Relaxed structures from a DFT study of Cl substituting for Ni at the coincidence interface of NiAl(110) with Ta-terminated WC-type TaN(0001)

They can include metastable forms and reference structures, such as a clean host or a free molecule. Learned potentials proposed many of the starting structures, and made any amorphous part.

A periodic cell (Al78ClN60Ni77Ta80), relaxed in r2SCAN with the first 66 atoms held:
296
Lattice="-8.5906 8.0993 0 -5.7271 -12.149 0 -0.0582 0.4346 23.472" pbc="T T T"
Ni -6.718 -8.091 0.208
Ni -8.602 -3.862 0.227
Ni -9.191 -7.837 0.317
Ni -6.102 -4.305 0.259
Ni -3.56 -4.176 0.258
Ni -12.082 -3.805 0.308
Ni -11.728 -0.152 0.332
Ni -0.564 -0.095 0.284
Ni -8.913 0.208 0.302
Ni -9.167 4.173 0.252
Ni -5.968 4.305 0.345
Al -4.942 -9.923 0.364
Al -4.818 -6.424 0.356
Al -10.448 -5.653 0.384
Al -2.179 -2.166 0.442
Al -10.343 -2.115 0.378
Al -7.555 -1.764 0.414
Al -1.997 1.885 0.4
Al -10.459 2.085 0.374
Al -7.443 2.376 0.408
Al -7.668 6.096 0.378
Al -4.993 -2.033 0.492
Ni -3.462 -0.178 0.512
Ni -6.156 0.343 0.475
Al -4.598 2.141 0.517
Al -7.687 -6.005 0.758
N -4.347 -6.405 20.047
N -5.057 -9.253 20.054
N -7.192 -7.238 20.104
N -9.377 -5.212 20.108
N -6.496 -4.389 20.088
N -3.619 -3.574 20.053
N -11.529 -3.186 20.069
N -8.662 -2.391 20.101
N -5.774 -1.571 20.094
N -2.891 -0.736 20.09
N -10.801 -0.348 20.075
N -7.946 0.446 20.101
N -5.075 1.257 20.11
N -2.199 2.089 20.079
N -10.095 2.502 20.054
N -7.24 3.281 20.074
N -4.354 4.089 20.077
N -9.35 5.323 20.077
N -6.504 6.116 20.08
N -8.64 8.171 20.066
Ta -6.258 -10.439 21.516
Ta -8.389 -8.433 21.543
Ta -5.473 -7.631 21.539
Ta -10.57 -6.49 21.504
Ta -4.807 -4.744 21.475
Ta -12.706 -4.4 21.525
Ta -6.971 -2.798 21.55
Ta -4.045 -1.955 21.532
Ta -12.017 -1.556 21.528
Ta -1.183 -1.141 21.531
Ta -9.159 -0.771 21.541
Ta -11.3 1.288 21.519
Ta -8.502 2.066 21.524
Ta -5.632 2.887 21.543
Ta -10.563 4.123 21.522
Ta -7.689 4.861 21.549
Ta -7.681 -5.612 21.599
Ta -9.924 -3.611 21.555
Ta -6.274 0.002 21.598
Ta -3.388 0.92 21.597
Ni -11.929 -1.977 2.324
Ni -6.309 -10.116 2.399
Al -4.82 -8.123 2.382
Ni -3.369 -6.123 2.352
Ni -11.889 -5.94 2.377
Al -4.794 -4.064 2.405
Al -13.409 -3.997 2.356
Al -7.569 -3.973 2.445
Al -1.963 -4.049 2.373
Al -10.449 -3.93 2.391
Ni -8.952 -1.939 2.414
Al -10.422 0.045 2.362
Al -1.956 -0.02 2.427
Al -7.597 0.126 2.446
Ni -9.012 2.114 2.371
Al -7.605 4.175 2.379
Ni -9.124 6.106 2.379
Al -7.707 -8.079 2.466
Ni -6.162 -6.078 2.528
Ni -3.455 -2.014 2.507
Ni -6.217 -1.939 2.533
Al -4.804 0.064 2.516
Ni -3.338 2.036 2.521
Ni -6.151 2.148 2.505
Al -4.756 4.145 2.455
Ni -9.131 -5.998 2.567
Ni -6.226 -8.055 4.438
Al -4.74 -6.046 4.45
Ni -11.942 -3.972 4.4
Ni -9.028 -4.007 4.418
Ni -3.357 -3.986 4.425
Al -13.378 -1.98 4.359
Al -10.464 -1.973 4.37
Ni -11.899 0.021 4.362
Ni -0.495 0.028 4.412
Ni -9.036 0.054 4.445
Al -10.49 2.077 4.392
Ni -9.066 4.106 4.378
Al -7.637 6.124 4.399
Al -7.65 -10.087 4.48
Ni -9.096 -8.035 4.523
Al -10.529 -6.018 4.492
Al -7.648 -6.038 4.514
Ni -6.205 -4.037 4.464
Al -7.628 -1.977 4.504
Al -4.81 -1.98 4.529
Al -1.912 -1.991 4.456
Ni -3.366 0.023 4.51
Ni -6.22 0.068 4.533
Al -7.641 2.09 4.474
Al -4.77 2.071 4.532
Ni -6.196 4.091 4.469
Ni -11.912 -1.942 6.321
Ni -6.166 -10.089 6.413
Al -4.743 -8.04 6.382
Ni -3.332 -6.002 6.44
Al -13.362 -4.019 6.411
Al -10.477 -4.029 6.383
Al -4.809 -3.995 6.443
Al -10.483 0.059 6.403
Al -10.488 4.107 6.427
Al -7.63 -8.058 6.496
Ni -11.946 -6.088 6.46
Ni -6.187 -6.052 6.498
Al -7.635 -4.024 6.51
Ni -9.09 -2.027 6.464
Ni -3.34 -1.982 6.493
Al -7.66 0.032 6.537
Al -1.909 0.04 6.458
Ni -9.087 2.075 6.475
Ni -3.33 2.068 6.524
Al -7.635 4.068 6.461
Ni -9.013 6.136 6.483
Ni -9.121 -6.039 6.576
Ni -6.245 -1.973 6.562
Al -4.784 0.041 6.554
Ni -6.217 2.039 6.553
Al -4.785 4.051 6.553
Ni -6.1 -8.035 8.432
Ni -3.431 -3.968 8.367
Al -13.35 -1.937 8.359
Al -10.383 -1.885 8.446
Ni -11.905 0.007 8.372
Ni -0.532 0.083 8.442
Ni -9.055 4.033 8.423
Al -7.594 -10.05 8.506
Al -7.569 -6.04 8.544
Al -4.746 -6.01 8.498
Ni -9.001 -4.09 8.533
Ni -6.163 -3.978 8.541
Al -1.869 -1.968 8.489
Ni -9.129 0.088 8.537
Ni -3.271 0.058 8.52
Al -10.57 2.044 8.474
Al -7.672 2.013 8.538
Ni -8.988 -8.104 8.575
Al -10.495 -6.219 8.557
Al -7.662 -1.991 8.583
Al -4.755 -1.919 8.56
Ni -6.226 0.046 8.616
Al -4.732 2.052 8.583
Ni -6.281 4.01 8.618
Al -7.685 6.039 8.553
Cl -11.672 -3.739 8.836
Al -2.03 -4.057 10.196
Ni -5.993 -9.998 10.363
Al -4.586 -8.079 10.438
Al -7.34 -7.995 10.529
Al -1.924 0.223 10.549
Ni -8.868 -6.162 10.609
Ni -6.07 -5.905 10.586
Al -13.742 -4.213 10.594
Al -7.661 -4.035 10.574
Al -4.788 -3.66 10.561
Al -10.604 -0.198 10.552
Al -4.656 -0.099 10.585
Al -7.829 0.208 10.598
Ni -6.019 1.878 10.629
Al -7.761 3.639 10.623
Al -4.726 4.109 10.587
Ni -3.569 -5.853 10.677
Ni -11.827 -2.484 10.718
Ni -9.12 -2.126 10.663
Ni -2.953 -1.906 10.688
Ni -6.383 -1.768 10.662
Ni -3.22 2.208 10.663
Ni -9.074 5.726 10.681
Ni -6.553 5.795 10.749
Al -10.652 -4.644 10.757
Ni -9.658 1.978 10.778
Ta -6.306 -10.518 12.81
Ta -10.551 4.106 12.827
Ta -8.518 -8.439 12.905
Ta -5.61 -7.634 12.885
Ta -10.546 -6.423 12.917
Ta -7.688 -5.657 12.889
Ta -4.856 -4.869 12.93
Ta -12.628 -4.388 12.917
Ta -9.785 -3.509 12.914
Ta -6.992 -2.774 12.911
Ta -4.196 -1.991 12.865
Ta -12.004 -1.49 12.876
Ta -1.241 -1.181 12.878
Ta -9.122 -0.709 12.914
Ta -6.282 0.066 12.908
Ta -3.442 0.862 12.901
Ta -11.255 1.277 12.886
Ta -8.343 2.077 12.906
Ta -5.588 2.916 12.907
Ta -7.686 4.962 12.965
N -5.089 -9.267 14.33
N -3.655 -3.59 14.32
N -11.488 -3.152 14.349
N -2.94 -0.766 14.329
N -2.231 2.075 14.334
N -10.062 2.481 14.329
N -9.367 5.33 14.343
N -8.644 8.155 14.325
N -7.24 -7.244 14.36
N -4.358 -6.438 14.357
N -9.352 -5.193 14.355
N -6.51 -4.407 14.358
N -8.64 -2.349 14.376
N -5.802 -1.564 14.363
N -10.792 -0.336 14.366
N -7.919 0.465 14.383
N -5.078 1.278 14.362
N -7.215 3.312 14.391
N -4.369 4.122 14.384
N -6.483 6.138 14.376
Ta -6.269 -10.474 15.746
Ta -10.561 4.11 15.745
Ta -8.416 -8.45 15.78
Ta -5.555 -7.644 15.765
Ta -10.556 -6.411 15.791
Ta -7.698 -5.611 15.783
Ta -4.834 -4.804 15.771
Ta -12.704 -4.385 15.771
Ta -9.839 -3.578 15.783
Ta -6.978 -2.777 15.788
Ta -4.118 -1.969 15.763
Ta -11.993 -1.555 15.766
Ta -1.258 -1.153 15.76
Ta -9.125 -0.744 15.789
Ta -6.262 0.059 15.79
Ta -3.403 0.864 15.776
Ta -11.275 1.277 15.768
Ta -8.41 2.09 15.784
Ta -5.549 2.896 15.792
Ta -7.697 4.925 15.794
N -5.073 -9.258 17.202
N -7.22 -7.231 17.222
N -4.356 -6.424 17.204
N -9.36 -5.205 17.229
N -6.507 -4.4 17.223
N -3.634 -3.582 17.201
N -11.511 -3.179 17.215
N -8.648 -2.371 17.23
N -5.783 -1.563 17.226
N -2.921 -0.749 17.213
N -10.797 -0.345 17.215
N -7.93 0.46 17.231
N -5.067 1.268 17.232
N -2.206 2.079 17.213
N -10.083 2.493 17.204
N -7.217 3.295 17.23
N -4.355 4.102 17.227
N -9.37 5.326 17.208
N -6.5 6.137 17.223
N -8.649 8.162 17.202
Ta -6.261 -10.466 18.643
Ta -5.547 -7.63 18.649
Ta -4.831 -4.795 18.639
Ta -11.991 -1.559 18.649
Ta -11.275 1.278 18.645
Ta -10.556 4.117 18.639
Ta -8.409 -8.447 18.664
Ta -10.558 -6.427 18.662
Ta -7.694 -5.613 18.684
Ta -12.706 -4.397 18.651
Ta -9.844 -3.59 18.669
Ta -6.981 -2.777 18.672
Ta -4.11 -1.957 18.657
Ta -1.248 -1.149 18.652
Ta -9.128 -0.757 18.668
Ta -6.261 0.052 18.682
Ta -3.397 0.869 18.674
Ta -8.414 2.077 18.66
Ta -5.548 2.881 18.672
Ta -7.696 4.917 18.661

A slab (Al78ClN60Ni77Ta80), relaxed in r2SCAN with the first 66 atoms held:
296
Lattice="-8.5906 8.0993 0 -5.7271 -12.149 0 0 0 34.22" pbc="T T F"
N -5.776 -12.077 13.678
N -7.926 -10.06 13.691
N -5.057 -9.253 13.666
N -7.192 -7.238 13.715
N -4.347 -6.405 13.658
N -9.377 -5.212 13.719
N -6.496 -4.389 13.7
N -3.619 -3.574 13.664
N -11.529 -3.186 13.681
N -8.662 -2.391 13.712
N -5.774 -1.571 13.706
N -2.891 -0.736 13.701
N -10.801 -0.348 13.687
N -7.946 0.446 13.712
N -5.075 1.257 13.721
N -10.095 2.502 13.665
N -7.24 3.281 13.685
N -4.354 4.089 13.689
N -9.35 5.323 13.689
N -6.504 6.116 13.692
Ta -6.258 -10.439 15.127
Ta -10.57 -6.49 15.116
Ta -4.807 -4.744 15.087
Ta -12.706 -4.4 15.136
Ta -1.972 -3.976 15.134
Ta -4.045 -1.955 15.143
Ta -12.017 -1.556 15.139
Ta -1.183 -1.141 15.142
Ta -11.3 1.288 15.13
Ta -8.502 2.066 15.136
Ta -8.389 -8.433 15.154
Ta -5.473 -7.631 15.151
Ta -7.681 -5.612 15.211
Ta -9.924 -3.611 15.167
Ta -6.971 -2.798 15.161
Ta -9.159 -0.771 15.153
Ta -6.274 0.002 15.209
Ta -3.388 0.92 15.209
Ta -5.632 2.887 15.154
Ta -7.689 4.861 15.161
Ni -6.776 -7.657 17.292
Ni -6.16 -3.87 17.343
Ni -3.618 -3.742 17.341
Ni -8.66 -3.427 17.311
Ni -9.226 4.608 17.335
Al -5 -9.488 17.447
Ni -9.249 -7.402 17.401
Al -4.876 -5.99 17.439
Ni -12.14 -3.371 17.392
Ni -11.786 0.283 17.415
Ni -0.622 0.339 17.368
Ni -8.971 0.642 17.386
Ni -6.026 4.74 17.429
Al -7.783 -9.829 17.483
Al -10.506 -5.218 17.467
Al -10.401 -1.681 17.462
Al -2.237 -1.731 17.526
Al -7.613 -1.33 17.498
Al -10.517 2.52 17.458
Al -7.501 2.811 17.491
Al -7.726 6.531 17.461
Al -5.051 -1.598 17.575
Ni -3.52 0.257 17.595
Ni -6.215 0.777 17.558
Al -4.656 2.576 17.6
Al -7.745 -5.571 17.841
Cl -12.206 -6.039 4.691
Ta -6.253 -10.469 6.507
Ta -8.4 -8.446 6.511
Ta -5.54 -7.636 6.504
Ta -10.484 -6.442 6.497
Ta -7.687 -5.614 6.515
Ta -4.825 -4.81 6.502
Ta -12.719 -4.335 6.491
Ta -1.963 -3.998 6.506
Ta -9.811 -3.564 6.514
Ta -6.971 -2.782 6.509
Ta -4.113 -1.974 6.505
Ta -11.986 -1.563 6.511
Ta -1.282 -1.151 6.509
Ta -9.129 -0.753 6.507
Ta -6.265 0.051 6.511
Ta -3.392 0.87 6.509
Ta -11.275 1.269 6.501
Ta -8.408 2.074 6.511
Ta -5.532 2.851 6.516
Ta -7.738 4.863 6.492
N -12.224 -6.022 7.924
N -5.785 -12.087 7.966
N -7.93 -10.069 7.977
N -5.065 -9.255 7.975
N -10.069 -8.05 7.973
N -7.212 -7.232 7.98
N -4.35 -6.423 7.973
N -9.351 -5.211 7.974
N -6.497 -4.398 7.978
N -3.638 -3.587 7.971
N -11.508 -3.178 7.969
N -8.648 -2.379 7.979
N -5.783 -1.565 7.98
N -2.915 -0.753 7.976
N -10.792 -0.349 7.975
N -7.93 0.454 7.979
N -5.067 1.271 7.982
N -10.079 2.482 7.972
N -7.218 3.285 7.971
N -9.368 5.316 7.966
Ta -6.261 -10.469 9.38
Ta -8.408 -8.446 9.387
Ta -5.546 -7.634 9.38
Ta -10.557 -6.425 9.373
Ta -7.693 -5.613 9.391
Ta -4.831 -4.799 9.376
Ta -12.703 -4.4 9.366
Ta -1.966 -3.992 9.376
Ta -9.843 -3.592 9.384
Ta -6.979 -2.778 9.388
Ta -4.114 -1.964 9.382
Ta -11.99 -1.562 9.38
Ta -1.246 -1.156 9.377
Ta -9.126 -0.755 9.385
Ta -6.262 0.056 9.391
Ta -3.398 0.869 9.388
Ta -11.273 1.273 9.375
Ta -8.411 2.08 9.383
Ta -5.547 2.892 9.385
Ta -7.691 4.916 9.368
N -5.779 -12.092 10.819
N -7.933 -10.067 10.83
N -5.067 -9.255 10.822
N -7.216 -7.228 10.836
N -4.351 -6.42 10.818
N -9.362 -5.212 10.834
N -6.505 -4.398 10.832
N -3.635 -3.58 10.819
N -11.51 -3.187 10.824
N -8.649 -2.377 10.834
N -5.784 -1.563 10.836
N -2.917 -0.748 10.83
N -10.793 -0.349 10.824
N -7.93 0.456 10.834
N -5.068 1.268 10.839
N -10.079 2.486 10.82
N -7.216 3.293 10.827
N -4.354 4.101 10.83
N -9.358 5.325 10.82
N -6.499 6.127 10.815
Ta -6.259 -10.466 12.26
Ta -8.408 -8.446 12.274
Ta -5.544 -7.629 12.263
Ta -10.557 -6.429 12.264
Ta -7.694 -5.613 12.293
Ta -4.83 -4.794 12.25
Ta -12.704 -4.401 12.258
Ta -1.962 -3.984 12.254
Ta -9.843 -3.594 12.277
Ta -6.981 -2.778 12.28
Ta -4.109 -1.957 12.271
Ta -11.988 -1.562 12.261
Ta -1.245 -1.15 12.266
Ta -9.127 -0.76 12.275
Ta -6.261 0.052 12.29
Ta -3.396 0.87 12.287
Ta -11.273 1.277 12.256
Ta -8.412 2.075 12.267
Ta -5.548 2.881 12.277
Ta -7.694 4.914 12.263
Ni -3.432 -5.668 19.427
Al -13.466 -3.555 19.449
Ni -11.994 -1.533 19.42
Ni -6.353 -9.67 19.49
Al -4.87 -7.678 19.482
Al -10.546 -7.562 19.54
Ni -11.955 -5.511 19.462
Al -4.856 -3.608 19.497
Al -2.023 -3.602 19.46
Al -10.522 -3.489 19.489
Ni -9.032 -1.497 19.505
Al -2.004 0.43 19.516
Al -10.501 0.485 19.457
Al -7.671 0.566 19.529
Ni -9.087 2.556 19.452
Al -7.674 4.615 19.465
Ni -9.179 6.553 19.465
Al -7.75 -7.629 19.558
Ni -6.208 -5.624 19.613
Al -7.645 -3.531 19.554
Ni -3.504 -1.567 19.589
Ni -6.285 -1.494 19.618
Al -4.859 0.509 19.598
Ni -3.383 2.488 19.602
Ni -6.215 2.581 19.57
Ni -9.203 -5.551 19.658
Al -4.839 -9.624 21.497
Ni -6.26 -7.584 21.54
Ni -9.143 -3.567 21.55
Ni -12.018 -3.527 21.479
Ni -3.406 -3.517 21.516
Al -10.559 -1.531 21.502
Al -1.963 -1.528 21.544
Ni -11.97 0.474 21.481
Ni -9.135 0.502 21.532
Ni -0.537 0.494 21.518
Al -10.563 2.527 21.486
Al -7.719 2.541 21.54
Ni -6.28 4.533 21.535
Ni -9.137 4.555 21.467
Al -7.701 6.579 21.519
Al -7.689 -9.621 21.575
Ni -9.151 -7.575 21.589
Al -10.623 -5.561 21.603
Al -7.7 -5.574 21.586
Al -4.787 -5.587 21.551
Ni -6.249 -3.571 21.569
Al -7.712 -1.527 21.583
Al -4.858 -1.517 21.6
Ni -6.288 0.527 21.6
Ni -3.4 0.492 21.589
Al -4.83 2.532 21.594
Al -4.811 -7.589 23.541
Al -13.421 -3.545 23.545
Al -1.963 -3.534 23.533
Al -10.573 0.501 23.543
Al -7.725 4.554 23.55
Ni -6.24 -9.608 23.566
Al -7.683 -7.588 23.57
Ni -9.162 -5.578 23.62
Ni -6.233 -5.558 23.578
Ni -3.376 -5.549 23.555
Al -10.587 -3.554 23.556
Al -7.706 -3.552 23.568
Al -4.816 -3.537 23.568
Ni -11.994 -1.519 23.553
Ni -9.157 -1.536 23.575
Ni -6.281 -1.53 23.596
Ni -3.395 -1.5 23.582
Al -7.726 0.496 23.581
Al -4.842 0.514 23.593
Al -1.956 0.517 23.566
Ni -9.156 2.523 23.561
Ni -6.302 2.517 23.589
Ni -3.397 2.546 23.594
Al -4.862 4.552 23.588
Ni -9.111 6.594 23.593
Ni -12.026 -5.583 23.658
Al -7.685 -9.607 25.589
Al -4.83 -9.619 25.588
Ni -9.122 -7.576 25.566
Ni -6.237 -7.585 25.562
Al -7.667 -5.567 25.576
Al -4.807 -5.567 25.582
Ni -9.137 -3.567 25.559
Ni -12.006 -3.538 25.566
Ni -6.253 -3.542 25.568
Ni -3.394 -3.527 25.566
Al -10.565 -1.53 25.596
Al -7.709 -1.523 25.597
Al -4.843 -1.502 25.596
Al -1.988 -1.509 25.578
Ni -11.988 0.487 25.57
Ni -9.156 0.501 25.576
Ni -6.288 0.525 25.584
Ni -3.395 0.516 25.576
Ni -0.537 0.501 25.567
Al -10.572 2.533 25.588
Al -7.733 2.531 25.603
Al -4.842 2.537 25.602
Ni -6.298 4.538 25.575
Ni -9.155 4.57 25.559
Al -10.609 -5.574 25.702
Al -7.684 6.576 25.703
Ni -6.273 -9.613 27.504
Ni -9.025 -5.568 27.487
Ni -6.23 -5.57 27.497
Ni -3.412 -5.578 27.513
Ni -11.997 -1.595 27.521
Ni -9.105 -1.508 27.51
Ni -6.264 -1.502 27.509
Ni -3.426 -1.503 27.508
Ni -9.184 2.515 27.516
Ni -3.382 2.536 27.499
Ni -6.285 2.606 27.52
Ni -9.248 6.584 27.506
Al -10.523 -7.583 27.639
Al -13.471 -3.558 27.648
Al -10.511 -3.552 27.644
Al -7.771 4.559 27.647
Al -7.672 -7.594 27.697
Al -4.818 -7.618 27.692
Al -7.676 -3.536 27.698
Al -4.833 -3.536 27.691
Al -2.001 -3.547 27.711
Al -10.584 0.475 27.694
Al -7.7 0.533 27.692
Al -4.853 0.541 27.689
Al -1.988 0.521 27.709

A slab (Al78ClN60Ni77Ta80), relaxed in r2SCAN with the first 66 atoms held:
296
Lattice="-8.5906 8.0993 0 -5.7271 -12.149 0 0 0 34.22" pbc="T T F"
N -5.776 -12.077 13.678
N -7.926 -10.06 13.691
N -5.057 -9.253 13.666
N -7.192 -7.238 13.715
N -4.347 -6.405 13.658
N -9.377 -5.212 13.719
N -6.496 -4.389 13.7
N -3.619 -3.574 13.664
N -11.529 -3.186 13.681
N -8.662 -2.391 13.712
N -5.774 -1.571 13.706
N -2.891 -0.736 13.701
N -10.801 -0.348 13.687
N -7.946 0.446 13.712
N -5.075 1.257 13.721
N -10.095 2.502 13.665
N -7.24 3.281 13.685
N -4.354 4.089 13.689
N -9.35 5.323 13.689
N -6.504 6.116 13.692
Ta -6.258 -10.439 15.127
Ta -10.57 -6.49 15.116
Ta -4.807 -4.744 15.087
Ta -12.706 -4.4 15.136
Ta -1.972 -3.976 15.134
Ta -4.045 -1.955 15.143
Ta -12.017 -1.556 15.139
Ta -1.183 -1.141 15.142
Ta -11.3 1.288 15.13
Ta -8.502 2.066 15.136
Ta -8.389 -8.433 15.154
Ta -5.473 -7.631 15.151
Ta -7.681 -5.612 15.211
Ta -9.924 -3.611 15.167
Ta -6.971 -2.798 15.161
Ta -9.159 -0.771 15.153
Ta -6.274 0.002 15.209
Ta -3.388 0.92 15.209
Ta -5.632 2.887 15.154
Ta -7.689 4.861 15.161
Ni -6.776 -7.657 17.292
Ni -6.16 -3.87 17.343
Ni -3.618 -3.742 17.341
Ni -8.66 -3.427 17.311
Ni -9.226 4.608 17.335
Al -5 -9.488 17.447
Ni -9.249 -7.402 17.401
Al -4.876 -5.99 17.439
Ni -12.14 -3.371 17.392
Ni -11.786 0.283 17.415
Ni -0.622 0.339 17.368
Ni -8.971 0.642 17.386
Ni -6.026 4.74 17.429
Al -7.783 -9.829 17.483
Al -10.506 -5.218 17.467
Al -10.401 -1.681 17.462
Al -2.237 -1.731 17.526
Al -7.613 -1.33 17.498
Al -10.517 2.52 17.458
Al -7.501 2.811 17.491
Al -7.726 6.531 17.461
Al -5.051 -1.598 17.575
Ni -3.52 0.257 17.595
Ni -6.215 0.777 17.558
Al -4.656 2.576 17.6
Al -7.745 -5.571 17.841
Ta -6.258 -10.475 6.503
Ta -8.406 -8.45 6.508
Ta -5.543 -7.64 6.502
Ta -10.552 -6.427 6.508
Ta -7.691 -5.615 6.509
Ta -4.827 -4.804 6.502
Ta -12.7 -4.401 6.503
Ta -1.962 -3.995 6.5
Ta -9.836 -3.592 6.508
Ta -6.974 -2.78 6.509
Ta -4.111 -1.969 6.506
Ta -11.984 -1.567 6.502
Ta -1.247 -1.16 6.503
Ta -9.12 -0.757 6.507
Ta -6.257 0.054 6.511
Ta -3.395 0.864 6.509
Ta -11.268 1.269 6.5
Ta -8.404 2.077 6.505
Ta -5.541 2.887 6.509
Ta -7.688 4.913 6.504
N -5.781 -12.094 7.971
N -7.931 -10.069 7.976
N -5.066 -9.259 7.97
N -7.215 -7.234 7.976
N -4.35 -6.424 7.968
N -12.223 -6.021 7.973
N -9.361 -5.211 7.978
N -6.5 -4.399 7.976
N -3.634 -3.587 7.97
N -11.507 -3.186 7.973
N -8.645 -2.376 7.978
N -5.783 -1.565 7.979
N -2.918 -0.753 7.975
N -10.791 -0.351 7.971
N -7.928 0.458 7.977
N -5.066 1.268 7.98
N -10.076 2.485 7.969
N -7.212 3.293 7.975
N -4.35 4.103 7.978
N -9.36 5.32 7.97
Ta -6.262 -10.47 9.376
Ta -8.41 -8.447 9.384
Ta -5.546 -7.635 9.376
Ta -10.557 -6.424 9.383
Ta -7.695 -5.612 9.387
Ta -4.831 -4.8 9.374
Ta -12.704 -4.398 9.377
Ta -1.965 -3.99 9.373
Ta -9.841 -3.589 9.384
Ta -6.978 -2.778 9.386
Ta -4.114 -1.965 9.381
Ta -11.988 -1.563 9.376
Ta -1.25 -1.156 9.378
Ta -9.125 -0.754 9.383
Ta -6.262 0.056 9.389
Ta -3.398 0.868 9.387
Ta -11.272 1.273 9.372
Ta -8.409 2.08 9.379
Ta -5.546 2.889 9.386
Ta -7.693 4.916 9.378
N -5.781 -12.09 10.821
N -7.933 -10.067 10.83
N -5.067 -9.255 10.82
N -7.217 -7.228 10.834
N -4.351 -6.42 10.815
N -9.36 -5.211 10.836
N -6.505 -4.399 10.831
N -3.634 -3.581 10.818
N -11.509 -3.185 10.825
N -8.648 -2.376 10.834
N -5.784 -1.563 10.836
N -2.918 -0.748 10.831
N -10.793 -0.349 10.823
N -7.93 0.457 10.834
N -5.067 1.267 10.839
N -10.078 2.487 10.818
N -7.216 3.291 10.829
N -4.353 4.099 10.832
N -9.36 5.325 10.822
N -6.499 6.127 10.825
Ta -4.83 -4.795 12.249
Ta -6.259 -10.466 12.259
Ta -8.408 -8.447 12.274
Ta -5.544 -7.629 12.261
Ta -10.557 -6.43 12.268
Ta -7.694 -5.613 12.292
Ta -12.704 -4.401 12.261
Ta -1.963 -3.984 12.253
Ta -9.843 -3.593 12.277
Ta -6.981 -2.778 12.279
Ta -4.11 -1.957 12.27
Ta -11.988 -1.561 12.26
Ta -1.246 -1.15 12.267
Ta -9.127 -0.759 12.274
Ta -6.261 0.051 12.289
Ta -3.397 0.869 12.286
Ta -11.273 1.277 12.254
Ta -8.413 2.075 12.266
Ta -5.548 2.88 12.277
Ta -7.694 4.914 12.266
Ni -3.434 -5.671 19.43
Al -13.47 -3.558 19.443
Ni -11.992 -1.54 19.423
Ni -6.355 -9.676 19.486
Al -4.868 -7.683 19.48
Al -10.543 -7.562 19.534
Ni -11.953 -5.512 19.453
Al -4.855 -3.611 19.503
Al -2.03 -3.604 19.463
Al -10.513 -3.489 19.486
Ni -9.021 -1.499 19.517
Al -2.011 0.428 19.515
Al -10.497 0.48 19.458
Al -7.666 0.564 19.532
Ni -9.09 2.554 19.452
Al -7.681 4.613 19.461
Ni -9.192 6.551 19.462
Al -7.745 -7.632 19.553
Ni -9.193 -5.552 19.65
Ni -6.203 -5.631 19.611
Al -7.634 -3.531 19.556
Ni -3.513 -1.567 19.596
Ni -6.276 -1.497 19.63
Al -4.86 0.509 19.601
Ni -3.383 2.491 19.601
Ni -6.214 2.584 19.568
Al -4.843 -9.63 21.488
Ni -6.26 -7.591 21.538
Ni -9.121 -3.566 21.548
Ni -12.018 -3.532 21.465
Ni -3.417 -3.527 21.531
Al -10.55 -1.535 21.505
Al -1.982 -1.536 21.547
Ni -11.971 0.466 21.471
Ni -9.127 0.498 21.533
Ni -0.551 0.485 21.513
Al -10.569 2.521 21.49
Al -7.716 2.539 21.533
Ni -9.15 4.55 21.471
Ni -6.279 4.534 21.52
Al -7.712 6.574 21.489
Al -7.692 -9.625 21.572
Ni -9.142 -7.57 21.576
Al -10.611 -5.56 21.571
Al -7.685 -5.574 21.582
Al -4.791 -5.592 21.562
Ni -6.241 -3.571 21.588
Al -7.696 -1.529 21.607
Al -4.86 -1.52 21.634
Ni -6.281 0.525 21.608
Ni -3.406 0.493 21.594
Al -4.827 2.531 21.592
Al -4.814 -7.592 23.538
Al -10.591 -3.553 23.53
Al -13.424 -3.547 23.522
Ni -12.004 -1.521 23.535
Al -10.573 0.495 23.532
Ni -9.151 2.514 23.545
Al -7.718 4.543 23.528
Ni -6.245 -9.612 23.552
Al -7.689 -7.594 23.57
Ni -12.029 -5.582 23.556
Ni -9.151 -5.578 23.58
Ni -6.245 -5.561 23.602
Ni -3.384 -5.558 23.572
Al -7.701 -3.552 23.595
Al -4.816 -3.538 23.604
Al -1.972 -3.542 23.554
Ni -9.143 -1.539 23.598
Ni -3.387 -1.509 23.622
Al -7.72 0.487 23.589
Al -4.835 0.499 23.612
Al -1.955 0.508 23.573
Ni -6.29 2.514 23.58
Ni -3.395 2.534 23.591
Al -4.858 4.545 23.57
Ni -9.122 6.582 23.562
Ni -6.28 -1.532 23.68
Ni -9.186 -3.554 25.547
Ni -9.116 4.547 25.544
Ni -6.229 -11.643 25.558
Al -7.671 -9.619 25.582
Al -4.832 -9.608 25.568
Ni -9.14 -7.607 25.567
Ni -6.251 -7.573 25.562
Al -10.595 -5.593 25.577
Al -7.725 -5.576 25.587
Al -4.815 -5.582 25.595
Ni -12.014 -3.553 25.552
Ni -6.254 -3.562 25.627
Ni -3.405 -3.519 25.642
Al -10.603 -1.534 25.561
Al -1.934 -1.521 25.617
Ni -11.98 0.506 25.566
Ni -9.162 0.472 25.567
Ni -6.288 0.49 25.604
Ni -3.373 0.475 25.603
Al -10.55 2.529 25.573
Al -7.726 2.508 25.582
Al -4.835 2.525 25.593
Ni -6.297 4.513 25.567
Al -7.695 6.563 25.579
Al -7.685 -1.548 25.715
Al -4.848 -1.522 25.685
Ni -6.23 -9.602 27.497
Ni -12.011 -5.599 27.505
Ni -9.197 -5.614 27.493
Ni -3.356 -5.578 27.496
Ni -6.299 -5.54 27.492
Ni -12.024 -1.521 27.498
Ni -9.267 -1.545 27.491
Ni -9.144 2.508 27.505
Ni -6.306 2.459 27.512
Ni -3.344 2.555 27.494
Ni -9.064 6.569 27.523
Al -7.808 -3.587 27.623
Ni -3.303 -1.447 27.556
Al -7.768 0.474 27.648
Al -4.78 0.598 27.603
Al -7.684 -7.58 27.679
Al -4.839 -7.566 27.69
Al -10.606 -3.573 27.703
Al -4.824 -3.65 27.694
Al -1.904 -3.56 27.657
Al -13.415 -3.547 27.699
Al -10.586 0.493 27.716
Al -1.903 0.532 27.691
Al -7.693 4.516 27.698
Al -4.861 4.507 27.676
Cl -4.678 -2.115 29.348
